Relaxed structures from a DFT study of an N dangling bond (backed by two Si) near the interface of Si3N4 on the polar faces of GaN

They can include metastable forms and reference structures, such as a clean host or a free molecule. Learned potentials proposed many of the starting structures, and made any amorphous part.

A reaction's end (Ga75H22N146Si50, net moment 1 μB), relaxed in r2SCAN:
293
Lattice="11.4786 0 0 -0.4415 11.4701 0 -0.2932 -0.2245 23.9293" pbc="T T T"
H 7.242 10.293 0.019
N 10.158 1.235 0.437
N 0.032 6.633 0.545
N 9.183 4.409 0.688
N 1.685 0.434 0.836
N 6.995 1.965 0.79
N 3.836 2.715 0.839
N 0.761 3.571 0.835
N 6.132 4.985 0.781
N 2.167 8.859 0.829
N 10.539 9.637 0.78
N 4.303 11.092 0.778
N 3.057 5.78 0.866
N 8.304 7.358 0.928
N 5.264 8.081 0.895
N 7.418 10.406 1.007
Ga 8.738 2.505 1.253
Ga 10.135 7.842 1.347
Ga 9.234 10.974 1.314
Ga 6.528 0.274 1.446
Ga 0.405 1.683 1.355
Ga 5.69 3.171 1.406
Ga 10.951 4.878 1.42
Ga 4.75 6.265 1.421
Ga 1.784 7.032 1.365
Ga 0.842 10.185 1.384
Ga 3.372 0.904 1.451
Ga 2.584 4.088 1.464
Ga 7.847 5.564 1.467
Ga 3.916 9.341 1.49
Ga 6.999 8.616 1.559
N 0.356 1.743 3.333
N 8.796 2.506 3.268
N 10.968 4.834 3.339
N 10.106 7.848 3.309
N 9.22 10.94 3.293
N 6.533 0.198 3.398
N 3.474 0.949 3.402
N 5.655 3.259 3.367
N 2.57 4.003 3.407
N 7.876 5.551 3.385
N 4.814 6.318 3.388
N 1.692 7.091 3.351
N 3.909 9.365 3.409
N 0.815 10.125 3.358
N 7.002 8.614 3.462
Ga 1.682 0.452 3.986
Ga 10.092 1.238 3.989
Ga 7.013 1.997 3.96
Ga 3.901 2.735 4.026
Ga 0.803 3.51 3.997
Ga 9.212 4.268 3.983
Ga 6.102 5.029 4.02
Ga 3.023 5.808 3.984
Ga -0.052 6.604 4.016
Ga 8.352 7.337 4.018
Ga 2.121 8.863 4.02
Ga 10.531 9.648 3.974
Ga 7.456 10.429 4.005
Ga 5.229 8.085 4.058
Ga 4.343 11.158 4.054
N 7.008 1.987 5.929
N 9.216 4.274 5.933
N 3.021 5.804 5.948
N 10.529 9.647 5.933
N 1.688 0.457 5.958
N 10.094 1.223 5.953
N 3.902 2.742 5.976
N 0.81 3.51 5.952
N 6.115 5.032 5.961
N -0.066 6.582 5.962
N 8.344 7.344 5.957
N 5.227 8.095 5.991
N 2.13 8.875 5.968
N 7.455 10.414 5.956
N 4.343 11.159 5.997
Ga 6.56 0.208 6.597
Ga 3.446 0.965 6.62
Ga 0.38 1.731 6.623
Ga 8.764 2.491 6.585
Ga 5.673 3.243 6.591
Ga 2.577 4.023 6.6
Ga 10.981 4.788 6.591
Ga 7.885 5.552 6.563
Ga 4.784 6.299 6.599
Ga 1.713 7.085 6.594
Ga 10.104 7.878 6.6
Ga 7.004 8.625 6.576
Ga 3.895 9.371 6.611
Ga 0.809 10.151 6.619
Ga 9.217 10.911 6.608
N 8.761 2.494 8.536
N 5.668 3.235 8.542
N 10.994 4.788 8.542
N 7.881 5.563 8.499
N 4.789 6.286 8.545
N 1.719 7.087 8.535
N 10.111 7.903 8.549
N 6.997 8.625 8.518
N 3.893 9.355 8.549
N 6.548 0.192 8.558
N 3.446 0.966 8.575
N 0.39 1.726 8.596
N 2.578 4.017 8.558
N 0.818 10.148 8.59
N 9.216 10.907 8.568
Ga 9.207 4.298 9.127
Ga -0.053 6.599 9.137
Ga 8.336 7.352 9.119
Ga 5.234 8.08 9.139
Ga 10.088 1.225 9.195
Ga 6.994 1.977 9.186
Ga 3.898 2.749 9.218
Ga 0.835 3.512 9.243
Ga 6.13 5.015 9.156
Ga 3.014 5.797 9.2
Ga 2.135 8.858 9.222
Ga 7.445 10.395 9.186
Ga 4.318 11.139 9.173
Ga 1.708 0.441 9.284
Ga 10.547 9.678 9.283
N 8.347 7.373 11.033
N 10.066 1.239 11.134
N 9.201 4.336 11.05
N 6.144 4.981 11.106
N 3.006 5.796 11.146
N -0.057 6.631 11.056
N 5.246 8.041 11.075
N 4.277 11.09 11.108
N 6.996 1.958 11.153
N 3.898 2.754 11.173
N 0.831 3.524 11.241
N 2.147 8.83 11.178
N 7.432 10.389 11.153
N 1.72 0.426 11.267
N 10.557 9.739 11.315
Ga 6.478 0.151 11.708
Ga 8.776 2.56 11.696
Ga 10.963 4.863 11.652
Ga 7.874 5.619 11.712
Ga 4.799 6.245 11.707
Ga 10.094 7.894 11.729
Ga 6.999 8.581 11.699
Ga 3.934 9.278 11.749
Ga 5.671 3.214 11.775
Ga 1.677 7.047 11.814
Ga 3.493 0.961 11.862
Ga 0.353 1.709 11.855
Ga 2.606 4.048 11.932
Ga 9.129 10.996 11.866
Ga 0.931 10.101 12.009
H 3.773 1.116 13.443
H 0.208 1.52 13.393
N 6.102 -0.016 13.537
N 8.949 2.941 13.548
N 10.799 5.191 13.585
N 8.086 5.766 13.627
N 5.013 6.087 13.602
N 10 7.811 13.626
N 6.984 8.265 13.586
N 1.404 7.12 13.735
N 4.061 8.67 13.74
N 2.958 4.258 13.809
N 9.03 -0.018 13.926
N 5.585 3.123 13.862
H -0.007 4.529 14.004
N 1.57 9.811 13.956
H 6.558 3.368 14.084
Si 9.154 4.563 14.078
Si 8.403 7.409 14.143
H 4.269 9.607 14.122
Si 5.496 7.596 14.192
Si -0.214 6.829 14.262
Si 4.566 4.632 14.364
H 0.453 2.656 14.459
Si 2.384 8.329 14.477
H 9.328 10.954 14.476
Si 5.595 1.314 14.565
Si 6.96 11.157 14.605
Si 8.836 1.702 14.706
N 0.559 3.391 15.164
N 7.257 1.354 15.268
Si 2.187 3.889 15.281
Si 0.901 10.596 15.25
N 1.529 0.803 15.511
N 9.203 4.321 15.746
N 10.675 10.643 15.672
N 8.471 7.847 15.849
N 4.653 0.441 15.893
N 10.096 1.83 15.907
N 3.388 2.728 15.865
N 5.691 7.625 15.904
N 6.574 10.139 15.892
N -0.38 6.782 16.012
N 4.729 4.811 16.097
Si 10.613 3.455 16.176
N 2.798 8.03 16.164
Si -0.098 0.803 16.277
Si 3.029 1.168 16.289
H 9.045 5.115 16.352
N 1.964 5.237 16.414
Si 7.036 8.567 16.434
Si 9.809 7.58 16.89
Si 4.37 7.911 16.893
N 1.291 10.022 16.893
Si 5.261 10.837 16.891
H 6.434 2.018 17.05
Si 4.574 3.315 17.005
Si 3.466 5.369 17.209
Si 0.506 5.745 17.155
Si -0.362 10.194 17.293
N 4.244 9.559 17.525
N 11.066 4.209 17.616
Si 2.508 9.154 17.599
N 5.743 2.333 17.737
H 6.806 6.042 17.832
N 2.609 1.343 17.942
N 10.304 8.912 17.934
N -0.144 0.312 18
N 6.859 0.063 18.102
N 9.396 6.434 18.082
N 4.062 6.69 18.099
N 7.094 8.746 18.147
N 3.523 3.984 18.212
H 2.063 0.6 18.354
H 8.772 2.133 18.583
N 0.6 6.745 18.589
Si 7.926 5.994 18.785
Si 2.662 2.729 18.944
Si 7.38 10.345 18.867
N 9.637 2.202 19.115
Si 10.053 3.886 19.056
Si 6.057 1.231 19.187
N 8.344 4.432 19.344
N 2.106 8.845 19.335
Si 10.363 0.682 19.413
Si 10.56 6.512 19.368
N 8.985 10.664 19.503
Si 10.116 9.293 19.64
Si 6.497 8.118 19.712
Si 4.26 6.298 19.826
N 1.255 3.026 19.941
Si 1.595 7.268 19.944
N 5 -0.038 19.957
N 10.914 4.981 20.079
N 3.73 2.35 20.204
N 5.406 4.944 20.191
N 7.494 6.855 20.247
H 7.432 0.862 20.333
N 2.555 5.86 20.271
N 9.896 7.77 20.315
N 4.887 7.936 20.267
N 6.643 9.746 20.309
N 6.339 2.554 20.364
Si 7.086 4.1 20.449
N 2.152 0.318 20.512
Si 1.108 4.649 20.607
N -0.023 9.888 20.595
Si 1.725 10.066 20.582
Si 3.786 0.767 20.794
Si 4.845 3.415 20.77
Si 4.783 9.748 20.798
Si 1.133 1.601 21.046
N 10.986 0.938 21.131
H -0.385 10.699 21.112
Si 8.693 7.369 21.468
H 0.162 8.238 21.527
N 0.701 7.373 21.567
N 3.145 9.877 21.673
Si 7.254 10.079 21.911
N 8.359 0.291 22.155
N 7.356 4.328 22.187
N 0.77 4.832 22.319
N 8.202 8.74 22.323
N 4.505 3.664 22.439
N 9.546 6.031 22.367
N 5.535 10.15 22.403
N 4.087 0.944 22.477
Si 9.816 1.268 22.498
N 1.67 2.304 22.533
N 10.118 3.04 22.52
H 7.586 0.789 22.619
H 5.491 6.139 22.592
Si -0.163 6.241 22.651
Si 8.965 4.404 22.841
Si 3.426 2.411 23.043
Si 0.381 3.356 23.042
Si 5.78 4.739 22.964
Si 4.053 10.831 22.956
H 1.932 8.632 23.736
H 10.176 9.397 23.688
H 7.956 7.281 23.846
H 5.008 7.906 23.805

A reaction's end (Ga75H22N146Si50, net moment 1 μB), relaxed in r2SCAN:
293
Lattice="11.4786 0 0 -0.4415 11.4701 0 -0.2932 -0.2245 23.9293" pbc="T T T"
H 7.219 10.281 0.009
N 10.158 1.209 0.405
N 0.035 6.628 0.531
N 9.18 4.402 0.673
N 1.686 0.422 0.814
N 6.97 1.966 0.793
N 3.826 2.711 0.831
N 0.754 3.559 0.823
N 6.13 4.977 0.755
N 3.055 5.771 0.846
N 2.162 8.852 0.819
N 10.536 9.628 0.773
N 4.294 11.085 0.772
N 8.301 7.351 0.915
N 5.26 8.077 0.882
N 7.408 10.4 0.994
Ga 0.404 1.665 1.345
Ga 8.82 2.505 1.26
Ga 10.136 7.833 1.346
Ga 9.233 10.959 1.316
Ga 5.62 3.226 1.442
Ga 10.954 4.881 1.416
Ga 4.741 6.268 1.415
Ga 1.781 7.025 1.362
Ga 0.836 10.176 1.381
Ga 6.493 0.199 1.477
Ga 3.357 0.895 1.459
Ga 2.563 4.091 1.463
Ga 7.848 5.561 1.461
Ga 3.903 9.325 1.49
Ga 6.995 8.602 1.557
N 8.771 2.497 3.24
N 0.347 1.736 3.321
N 10.962 4.826 3.333
N 1.69 7.085 3.343
N 10.102 7.842 3.304
N 9.213 10.932 3.288
N 6.527 0.207 3.391
N 3.467 0.945 3.4
N 5.654 3.25 3.36
N 2.565 3.999 3.4
N 7.869 5.549 3.374
N 4.81 6.312 3.378
N 3.906 9.362 3.404
N 0.811 10.12 3.352
N 6.995 8.613 3.456
Ga 1.671 0.445 3.992
Ga 10.085 1.23 3.985
Ga 7.008 1.995 3.992
Ga 3.886 2.729 4.035
Ga 0.795 3.502 3.999
Ga 9.205 4.266 3.981
Ga 6.101 5.034 4.026
Ga 3.018 5.804 3.989
Ga -0.056 6.597 4.015
Ga 8.35 7.336 4.019
Ga 2.115 8.858 4.021
Ga 10.528 9.641 3.976
Ga 7.457 10.422 4.013
Ga 5.224 8.08 4.06
Ga 4.33 11.153 4.062
N 10.088 1.223 5.946
N 7.003 1.984 5.939
N 9.211 4.269 5.928
N 3.019 5.802 5.948
N 10.527 9.645 5.934
N 1.685 0.455 5.959
N 3.901 2.741 5.977
N 0.808 3.505 5.951
N 6.111 5.028 5.96
N -0.068 6.579 5.959
N 8.34 7.341 5.955
N 5.224 8.093 5.989
N 2.127 8.873 5.967
N 7.448 10.413 5.957
N 4.341 11.158 5.997
Ga 6.556 0.203 6.61
Ga 3.442 0.963 6.627
Ga 0.376 1.728 6.626
Ga 8.764 2.49 6.592
Ga 5.668 3.244 6.603
Ga 2.572 4.021 6.605
Ga 10.978 4.785 6.591
Ga 7.883 5.55 6.566
Ga 4.78 6.298 6.604
Ga 1.708 7.083 6.595
Ga 10.101 7.875 6.601
Ga 7.001 8.621 6.58
Ga 3.891 9.367 6.615
Ga 0.806 10.149 6.625
Ga 9.214 10.91 6.61
N 8.758 2.496 8.541
N 5.665 3.237 8.549
N 10.992 4.79 8.543
N 7.879 5.564 8.501
N 4.787 6.289 8.548
N 1.717 7.088 8.536
N 6.996 8.626 8.521
N 6.546 0.193 8.566
N 3.445 0.967 8.58
N 0.388 1.726 8.599
N 2.577 4.018 8.561
N 10.109 7.904 8.55
N 3.891 9.357 8.553
N 0.818 10.15 8.596
N 9.214 10.909 8.569
Ga 9.205 4.3 9.13
Ga -0.055 6.6 9.139
Ga 8.335 7.354 9.122
Ga 5.234 8.083 9.142
Ga 10.087 1.226 9.199
Ga 6.993 1.978 9.193
Ga 3.896 2.75 9.222
Ga 0.832 3.513 9.244
Ga 6.129 5.018 9.16
Ga 3.012 5.8 9.2
Ga 2.133 8.858 9.224
Ga 7.445 10.396 9.189
Ga 4.316 11.14 9.18
Ga 1.707 0.443 9.29
Ga 10.546 9.679 9.284
N 8.348 7.377 11.038
N 10.067 1.243 11.139
N 9.199 4.34 11.054
N 6.144 4.986 11.11
N 3.007 5.801 11.146
N -0.057 6.635 11.059
N 5.249 8.048 11.079
N 4.278 11.094 11.117
N 6.995 1.96 11.16
N 3.899 2.758 11.178
N 0.83 3.528 11.243
N 2.149 8.831 11.182
N 7.434 10.393 11.157
N 1.725 0.432 11.281
N 10.559 9.743 11.319
Ga 6.481 0.152 11.713
Ga 8.776 2.564 11.698
Ga 10.962 4.868 11.652
Ga 7.873 5.623 11.715
Ga 4.799 6.252 11.703
Ga 10.096 7.899 11.73
Ga 7.002 8.588 11.703
Ga 5.673 3.22 11.775
Ga 1.678 7.05 11.816
Ga 3.934 9.281 11.751
Ga 3.5 0.967 11.866
Ga 0.352 1.713 11.858
Ga 2.604 4.053 11.923
Ga 9.132 10.998 11.867
Ga 0.932 10.103 12.008
H 0.202 1.533 13.396
N 6.105 -0.024 13.543
H 3.833 1.141 13.459
N 8.945 2.95 13.552
N 10.795 5.198 13.587
N 8.084 5.775 13.634
N 5.016 6.1 13.6
N 10.002 7.818 13.631
N 6.988 8.281 13.595
N 1.407 7.121 13.742
N 4.065 8.674 13.747
N 2.955 4.271 13.8
N 9.024 -0.006 13.938
N 5.583 3.136 13.861
H -0.011 4.534 14.001
N 1.581 9.809 13.959
H 6.554 3.379 14.088
Si 9.151 4.571 14.081
Si 8.406 7.417 14.146
H 4.269 9.613 14.123
Si 5.501 7.606 14.192
Si 4.563 4.645 14.349
Si -0.214 6.833 14.262
H 0.448 2.661 14.445
Si 5.576 1.315 14.55
Si 2.39 8.329 14.48
H 9.324 10.964 14.481
Si 6.959 11.17 14.616
Si 8.828 1.71 14.708
N 0.555 3.393 15.155
Si 0.905 10.594 15.244
N 7.244 1.369 15.27
Si 2.179 3.899 15.265
N 1.527 0.802 15.495
N 9.204 4.325 15.75
N 10.678 10.639 15.666
N 3.374 2.732 15.848
N 4.653 0.446 15.902
N 10.093 1.832 15.908
N 5.7 7.64 15.906
N 8.475 7.854 15.856
N 6.593 10.166 15.926
N -0.381 6.783 16.015
N 4.717 4.828 16.082
Si 10.614 3.455 16.169
N 2.809 8.032 16.173
Si -0.099 0.802 16.263
Si 3.024 1.169 16.274
H 9.05 5.119 16.357
N 1.959 5.246 16.4
Si 7.043 8.581 16.437
Si 9.812 7.58 16.894
Si 4.382 7.921 16.899
N 1.298 10.029 16.891
Si 5.272 10.856 16.908
Si 4.548 3.337 16.971
H 6.426 2.05 17.052
Si 3.457 5.388 17.196
Si 0.506 5.746 17.15
Si -0.356 10.196 17.287
N 4.255 9.569 17.531
N 11.075 4.205 17.611
Si 2.516 9.162 17.595
N 5.708 2.359 17.715
H 6.812 6.048 17.849
N 2.599 1.345 17.924
N 10.316 8.911 17.933
N -0.134 0.317 17.987
N 9.402 6.436 18.092
N 4.075 6.689 18.1
N 6.857 0.114 18.164
N 3.514 3.999 18.196
N 7.093 8.759 18.152
H 2.039 0.612 18.33
H 8.784 2.131 18.552
N 0.612 6.739 18.59
Si 7.933 5.995 18.8
Si 2.685 2.728 18.925
Si 7.379 10.355 18.868
Si 10.064 3.884 19.045
Si 5.914 1.266 19.133
N 9.636 2.201 19.106
N 8.358 4.426 19.336
N 2.114 8.847 19.331
Si 10.372 0.686 19.395
Si 10.573 6.51 19.375
N 8.987 10.672 19.476
Si 10.116 9.297 19.632
Si 6.51 8.126 19.718
Si 4.283 6.27 19.818
N 4.986 -0.073 19.949
Si 1.614 7.265 19.937
N 1.317 3.031 19.955
N 3.832 2.29 20.109
N 10.931 4.971 20.074
N 5.441 4.886 20.169
N 2.576 5.858 20.272
N 7.504 6.863 20.258
N 9.905 7.776 20.317
N 4.903 7.918 20.271
N 6.646 9.759 20.314
N 6.422 2.447 20.382
Si 7.121 4.032 20.43
N 2.154 0.318 20.507
Si 1.132 4.652 20.604
N -0.025 9.893 20.587
Si 1.718 10.062 20.573
Si 3.786 0.733 20.791
Si 4.906 3.355 20.756
Si 4.782 9.728 20.794
Si 1.138 1.601 21.034
N 11 0.952 21.101
H -0.385 10.707 21.103
Si 8.701 7.389 21.473
H 0.171 8.23 21.515
N 0.711 7.365 21.554
H 7.64 0.937 21.659
N 3.135 9.87 21.67
Si 7.255 10.106 21.916
N 8.351 0.323 22.078
N 7.362 4.283 22.177
N 0.778 4.826 22.313
N 8.214 8.77 22.323
N 4.53 3.62 22.416
N 9.547 6.032 22.358
N 5.524 10.141 22.399
N 4.099 0.939 22.472
Si 9.811 1.26 22.472
N 1.679 2.299 22.524
N 10.118 3.036 22.505
H 5.496 6.127 22.555
Si -0.156 6.238 22.644
Si 8.974 4.402 22.827
Si 5.784 4.731 22.934
Si 4.038 10.809 22.949
Si 3.416 2.4 23.039
Si 0.38 3.35 23.032
H 6.601 1.693 23.703
H 1.924 8.623 23.726
H 10.174 9.391 23.68
H 7.953 7.277 23.834
H 5.002 7.907 23.792

A reaction's end (Ga75H22N146Si50, net moment 1 μB), relaxed in r2SCAN:
293
Lattice="11.4786 0 0 -0.4415 11.4701 0 -0.2932 -0.2245 23.9293" pbc="T T T"
H 7.218 10.279 0.009
N 10.158 1.209 0.405
N 0.036 6.628 0.531
N 9.18 4.402 0.673
N 1.686 0.422 0.814
N 6.97 1.965 0.793
N 3.826 2.711 0.831
N 0.754 3.559 0.823
N 6.13 4.977 0.755
N 3.055 5.771 0.847
N 2.162 8.851 0.819
N 10.536 9.627 0.773
N 4.294 11.085 0.772
N 8.301 7.351 0.915
N 5.26 8.077 0.883
N 7.408 10.399 0.993
Ga 0.404 1.665 1.345
Ga 8.82 2.504 1.26
Ga 10.136 7.833 1.346
Ga 9.233 10.958 1.315
Ga 5.621 3.226 1.441
Ga 10.954 4.881 1.416
Ga 4.741 6.268 1.416
Ga 1.781 7.025 1.362
Ga 0.836 10.176 1.381
Ga 6.493 0.198 1.477
Ga 3.358 0.894 1.458
Ga 2.563 4.09 1.463
Ga 7.848 5.561 1.461
Ga 3.903 9.325 1.49
Ga 6.995 8.602 1.557
N 8.771 2.496 3.239
N 0.347 1.735 3.32
N 10.962 4.825 3.333
N 1.69 7.085 3.343
N 10.102 7.842 3.304
N 9.213 10.932 3.288
N 6.527 0.207 3.39
N 3.467 0.945 3.399
N 5.654 3.25 3.36
N 2.565 3.999 3.4
N 7.869 5.548 3.374
N 4.81 6.311 3.379
N 3.906 9.362 3.404
N 0.811 10.12 3.351
N 6.995 8.612 3.456
Ga 1.671 0.445 3.992
Ga 10.085 1.23 3.984
Ga 7.009 1.994 3.991
Ga 3.887 2.729 4.035
Ga 0.795 3.502 3.998
Ga 9.205 4.266 3.981
Ga 6.101 5.033 4.026
Ga 3.018 5.804 3.989
Ga -0.056 6.597 4.015
Ga 8.35 7.336 4.019
Ga 2.115 8.857 4.021
Ga 10.528 9.641 3.976
Ga 7.457 10.422 4.012
Ga 5.224 8.08 4.06
Ga 4.33 11.153 4.062
N 10.088 1.222 5.945
N 7.003 1.984 5.939
N 9.211 4.269 5.928
N 3.019 5.801 5.947
N 10.527 9.645 5.934
N 1.685 0.455 5.959
N 3.901 2.741 5.977
N 0.808 3.505 5.951
N 6.111 5.028 5.96
N -0.068 6.579 5.959
N 8.34 7.341 5.955
N 5.224 8.092 5.989
N 2.128 8.873 5.967
N 7.449 10.413 5.956
N 4.341 11.157 5.997
Ga 6.556 0.203 6.61
Ga 3.442 0.963 6.627
Ga 0.376 1.728 6.626
Ga 8.764 2.49 6.592
Ga 5.668 3.244 6.603
Ga 2.572 4.021 6.605
Ga 10.978 4.785 6.591
Ga 7.883 5.55 6.566
Ga 4.78 6.298 6.603
Ga 1.709 7.083 6.595
Ga 10.102 7.875 6.601
Ga 7.001 8.621 6.58
Ga 3.891 9.367 6.615
Ga 0.806 10.149 6.625
Ga 9.214 10.91 6.609
N 8.758 2.496 8.541
N 5.665 3.237 8.549
N 10.992 4.789 8.543
N 7.879 5.564 8.501
N 4.788 6.289 8.548
N 1.717 7.088 8.536
N 10.109 7.903 8.55
N 6.996 8.626 8.521
N 6.546 0.193 8.566
N 3.445 0.967 8.58
N 0.389 1.726 8.599
N 2.577 4.018 8.561
N 3.892 9.357 8.552
N 0.818 10.15 8.596
N 9.214 10.909 8.569
Ga 9.205 4.301 9.129
Ga -0.054 6.6 9.139
Ga 8.335 7.354 9.122
Ga 5.235 8.083 9.142
Ga 10.087 1.226 9.198
Ga 6.993 1.978 9.192
Ga 3.896 2.75 9.221
Ga 0.832 3.513 9.244
Ga 6.129 5.019 9.159
Ga 3.013 5.8 9.2
Ga 2.133 8.858 9.224
Ga 7.446 10.396 9.189
Ga 4.316 11.14 9.18
Ga 1.707 0.444 9.29
Ga 10.546 9.679 9.284
N 8.348 7.377 11.037
N 10.067 1.243 11.139
N 9.2 4.341 11.054
N 6.144 4.986 11.109
N 3.007 5.802 11.146
N -0.056 6.635 11.059
N 5.249 8.048 11.078
N 4.278 11.094 11.117
N 6.995 1.959 11.16
N 3.899 2.758 11.178
N 0.83 3.528 11.243
N 2.149 8.831 11.181
N 7.435 10.393 11.157
N 1.725 0.432 11.281
N 10.56 9.743 11.319
Ga 6.482 0.152 11.712
Ga 8.776 2.564 11.698
Ga 10.962 4.868 11.651
Ga 7.873 5.624 11.715
Ga 4.799 6.253 11.702
Ga 10.096 7.899 11.73
Ga 7.003 8.588 11.703
Ga 5.673 3.221 11.775
Ga 1.678 7.05 11.815
Ga 3.935 9.281 11.751
Ga 3.5 0.968 11.865
Ga 0.352 1.714 11.858
Ga 2.604 4.054 11.923
Ga 9.132 10.998 11.867
Ga 0.932 10.103 12.008
H 0.201 1.533 13.396
N 6.105 -0.025 13.543
H 3.835 1.142 13.457
N 8.946 2.95 13.551
N 10.796 5.198 13.587
N 8.084 5.775 13.634
N 5.015 6.1 13.599
N 10.002 7.818 13.63
N 6.989 8.281 13.594
N 1.407 7.121 13.742
N 4.065 8.674 13.746
N 2.955 4.271 13.799
N 9.024 -0.006 13.938
N 5.583 3.136 13.861
H -0.011 4.534 14
N 1.582 9.81 13.958
H 6.554 3.379 14.088
Si 9.151 4.571 14.08
Si 8.406 7.417 14.146
H 4.269 9.614 14.123
Si 5.501 7.606 14.192
Si 4.563 4.645 14.348
Si -0.214 6.833 14.262
H 0.447 2.662 14.445
Si 5.576 1.315 14.549
Si 2.391 8.329 14.479
H 9.324 10.965 14.481
Si 6.959 11.17 14.616
Si 8.827 1.711 14.708
N 0.555 3.393 15.155
Si 0.905 10.594 15.244
N 7.244 1.369 15.269
Si 2.179 3.899 15.265
N 1.527 0.802 15.494
N 9.204 4.325 15.749
N 10.679 10.639 15.666
N 3.374 2.732 15.848
N 4.653 0.446 15.901
N 10.093 1.832 15.907
N 5.7 7.64 15.905
N 8.475 7.854 15.856
N 6.593 10.166 15.926
N -0.381 6.783 16.015
N 4.718 4.828 16.081
Si 10.614 3.455 16.169
N 2.809 8.032 16.172
Si -0.099 0.802 16.263
Si 3.024 1.168 16.274
H 9.05 5.119 16.356
N 1.959 5.246 16.4
Si 7.043 8.581 16.437
Si 9.812 7.58 16.894
Si 4.383 7.921 16.899
N 1.298 10.029 16.891
Si 5.272 10.855 16.908
Si 4.548 3.337 16.971
H 6.426 2.049 17.051
Si 0.506 5.746 17.15
Si 3.457 5.388 17.196
Si -0.356 10.196 17.287
N 4.255 9.569 17.531
N 11.075 4.205 17.611
Si 2.517 9.162 17.595
N 5.708 2.359 17.715
H 6.812 6.048 17.849
N 2.599 1.345 17.923
N 10.316 8.911 17.933
N -0.134 0.316 17.987
N 9.402 6.436 18.092
N 4.076 6.689 18.1
N 6.857 0.114 18.164
N 3.514 3.998 18.196
N 7.093 8.759 18.152
H 2.04 0.611 18.331
H 8.784 2.131 18.551
N 0.613 6.739 18.589
Si 7.933 5.995 18.8
Si 2.685 2.727 18.924
Si 7.379 10.355 18.868
Si 10.064 3.884 19.045
Si 5.915 1.266 19.133
N 9.636 2.2 19.106
N 8.358 4.426 19.336
N 2.114 8.846 19.331
Si 10.372 0.685 19.395
Si 10.573 6.51 19.374
N 8.987 10.672 19.476
Si 10.116 9.297 19.631
Si 6.511 8.126 19.718
Si 4.283 6.27 19.818
N 4.986 -0.074 19.948
Si 1.614 7.265 19.936
N 1.317 3.031 19.955
N 3.832 2.29 20.109
N 10.931 4.971 20.074
N 5.441 4.885 20.169
N 2.577 5.857 20.271
N 7.504 6.864 20.257
N 9.905 7.775 20.316
N 4.903 7.917 20.271
N 6.646 9.759 20.313
N 6.422 2.446 20.382
Si 7.121 4.031 20.43
N 2.154 0.317 20.506
Si 1.132 4.652 20.604
N -0.025 9.893 20.587
Si 1.717 10.062 20.573
Si 3.786 0.733 20.791
Si 4.907 3.354 20.756
Si 4.783 9.728 20.794
Si 1.138 1.6 21.033
N 11 0.952 21.101
H -0.385 10.707 21.102
Si 8.702 7.389 21.473
H 0.17 8.229 21.514
N 0.711 7.365 21.554
H 7.642 0.935 21.653
N 3.136 9.87 21.669
Si 7.256 10.106 21.916
N 8.351 0.322 22.078
N 7.362 4.283 22.177
N 0.778 4.826 22.313
N 8.214 8.77 22.323
N 4.53 3.62 22.416
N 9.547 6.032 22.358
N 5.524 10.141 22.399
N 4.099 0.938 22.472
Si 9.811 1.26 22.472
N 1.679 2.298 22.524
N 10.118 3.036 22.504
H 5.497 6.127 22.554
Si -0.156 6.238 22.644
Si 8.974 4.402 22.826
Si 5.784 4.731 22.934
Si 4.038 10.809 22.949
Si 3.416 2.4 23.038
Si 0.38 3.349 23.032
H 6.601 1.692 23.703
H 1.925 8.622 23.726
H 10.175 9.39 23.68
H 7.953 7.278 23.834
H 5.003 7.906 23.792
